Relaxed structures from a DFT study of gaseous GaF3(SMe2); name: (dimethyl sulfide)trifluorogallium

They can include metastable forms and fragments. An ion may have rearranged or come apart. Learned potentials proposed many of the starting structures.

The neutral form of GaF3(SMe2) (2 C, 3 F, 1 Ga, 6 H and 1 S atoms, singlet), relaxed in ωB97X-D3(BJ):
13
pbc="F F F"
Ga -1.324 0.57 1.24
F -0.698 2.045 0.481
F -2.955 0.124 0.753
F -0.824 0.342 2.912
C -0.331 -0.444 -1.59
S 0.011 -1.016 0.081
C 1.608 -0.256 0.406
H -0.248 0.65 -1.633
H -1.361 -0.747 -1.823
H 0.366 -0.925 -2.288
H 2.373 -0.734 -0.22
H 1.83 -0.432 1.467
H 1.552 0.823 0.214

The cation of GaF3(SMe2) (2 C, 3 F, 1 Ga, 6 H and 1 S atoms, charge +1, doublet), relaxed in ωB97X-D3(BJ):
13
pbc="F F F"
Ga -2.285 0.802 2.078
F -1.061 0.357 0.88
F -3.878 0.956 1.466
F -1.675 0.988 3.669
C 0.051 -0.564 -1.894
S 0.672 -1.305 -0.416
C 1.914 -0.165 0.114
H -0.414 0.398 -1.624
H -0.693 -1.245 -2.328
H 0.886 -0.396 -2.594
H 2.719 -0.149 -0.639
H 2.301 -0.512 1.082
H 1.462 0.834 0.206

The anion of GaF3(SMe2) (2 C, 3 F, 1 Ga, 6 H and 1 S atoms, charge -1, doublet), relaxed in ωB97X-D3(BJ):
13
pbc="F F F"
Ga 1.23 0.684 1.462
F 1.956 -0.511 0.314
F 2.022 2.256 1.077
F 1.639 0.197 3.141
C -0.927 1.38 -0.57
S -0.989 0.826 1.16
C -0.536 -2.33 -0.956
H -0.503 0.6 -1.219
H -1.953 1.596 -0.903
H -0.323 2.293 -0.668
H -0.542 -3.138 -1.692
H -1.477 -1.971 -0.533
H 0.403 -1.883 -0.614

The neutral form of GaF2(SMe2) (2 C, 2 F, 1 Ga, 6 H and 1 S atoms, doublet), relaxed in ωB97X-D3(BJ):
12
pbc="F F F"
Ga -0.963 -1.986 -0.31
F 0.807 -2.042 -0.648
F -1.848 -1.521 -1.797
C -0.206 1.021 -0.949
S -0.87 0.33 0.575
C 0.627 0.209 1.566
H 0.094 2.055 -0.777
H 0.635 0.414 -1.284
H -1.004 0.972 -1.689
H 1.361 -0.402 1.042
H 0.356 -0.261 2.511
H 1.011 1.211 1.759

The cation of GaF2(SMe2) (2 C, 2 F, 1 Ga, 6 H and 1 S atoms, charge +1, singlet), relaxed in ωB97X-D3(BJ):
12
pbc="F F F"
Ga -1.38 -0.189 -1.504
F -0.861 0.611 -2.927
F -2.917 -0.583 -0.859
C 1.5 0.575 -0.35
S 0.337 -0.794 -0.139
C -0.373 -0.541 1.505
H 1.04 1.525 -0.083
H 2.357 0.364 0.289
H 1.808 0.574 -1.396
H -0.705 0.487 1.635
H 0.403 -0.795 2.227
H -1.209 -1.234 1.601

The anion of GaF2(SMe2) (2 C, 2 F, 1 Ga, 6 H and 1 S atoms, charge -1, singlet), relaxed in ωB97X-D3(BJ):
12
pbc="F F F"
Ga 0.045 -3.112 0.304
F -1.013 -1.968 -0.756
F 1.076 -1.745 1.092
C 0.885 0.706 -1.1
S -0.038 1.956 -0.184
C -0.91 0.861 0.953
H 1.524 0.141 -0.421
H 1.485 1.225 -1.851
H 0.197 0.007 -1.576
H -1.525 1.486 1.604
H -0.195 0.283 1.54
H -1.532 0.161 0.395
